Relaxed point defects in MnCo2Ga3 (P-3m1)

Each is one defect in a periodic cell, named by the atoms that it adds and removes. Nearby atoms may have rearranged, and its site needn't be the most stable one. Unless it was free, the lattice is the bulk crystal's, which may come from another functional.

One Mn vacancy (Co24Ga36Mn11, net moment 53.2 μB), relaxed in r2SCAN:
71
Lattice="8.2062 0 -5.1355 -4.1031 7.1068 -5.1355 4.1031 7.1068 5.1355" pbc="T T T"
Ga 4.103 7.107 -7.816
Co 4.058 4.786 -6.793
Co 6.136 8.228 -6.793
Co 2.116 8.307 -6.793
Ga 2.009 5.944 -6.092
Ga 6.157 5.875 -6.092
Ga 4.143 9.501 -6.092
Mn 4.103 7.107 -5.186
Mn 6.217 3.471 -5.127
Mn 2.052 3.553 -5.135
Mn -0.102 7.094 -5.127
Mn 6.195 10.755 -5.127
Ga 6.336 1.087 -4.228
Ga 4.149 4.721 -4.174
Ga -2.226 8.183 -4.228
Ga 2.014 8.26 -4.174
Ga 6.146 8.339 -4.174
Ga 8.2 12.05 -4.228
Ga 0.014 4.702 -4.118
Ga 8.23 4.768 -4.118
Ga 4.065 11.85 -4.118
Co 4.194 2.321 -3.583
Co -0.087 9.421 -3.583
Co 8.202 9.578 -3.583
Co 2.093 5.885 -3.52
Co 6.166 5.977 -3.52
Co 4.05 9.458 -3.52
Co 8.217 2.451 -3.45
Co -1.986 5.872 -3.45
Co 6.079 12.997 -3.45
Ga 4.103 0 -2.568
Ga 2.095 3.546 -2.572
Ga -2.052 3.553 -2.568
Ga 6.183 3.588 -2.564
Ga 0.016 7.065 -2.564
Ga 4.103 7.107 -2.568
Ga 8.19 7.148 -2.572
Ga 2.024 10.626 -2.572
Ga 6.111 10.667 -2.564
Co 2.128 1.216 -1.686
Co 10.192 8.341 -1.686
Co -0.011 11.763 -1.686
Co 0.004 4.635 -1.553
Co 4.156 4.755 -1.615
Co 8.293 4.792 -1.553
Co 2.04 8.237 -1.615
Co 6.113 8.328 -1.615
Co 4.012 11.893 -1.553
Ga 4.141 2.363 -1.018
Ga 2.06 5.874 -0.962
Ga 6.192 5.953 -0.962
Ga -0.024 9.446 -1.018
Ga 4.057 9.492 -0.962
Ga 8.192 9.511 -1.018
Ga 0.007 2.163 -0.908
Ga 10.433 6.031 -0.908
Ga 1.87 13.126 -0.908
Mn 2.011 3.458 -0.008
Mn 6.155 3.553 0
Mn 0 7.107 0
Mn 8.309 7.119 -0.008
Mn 1.99 10.743 -0.008
Mn 4.103 7.107 0.05
Ga 4.063 4.712 0.956
Ga 2.05 8.339 0.956
Ga 6.197 8.269 0.956
Co 6.09 5.907 1.657
Co 2.071 5.986 1.657
Co 4.149 9.427 1.657
Ga 2.052 3.553 2.568
Ga 4.103 7.107 2.681
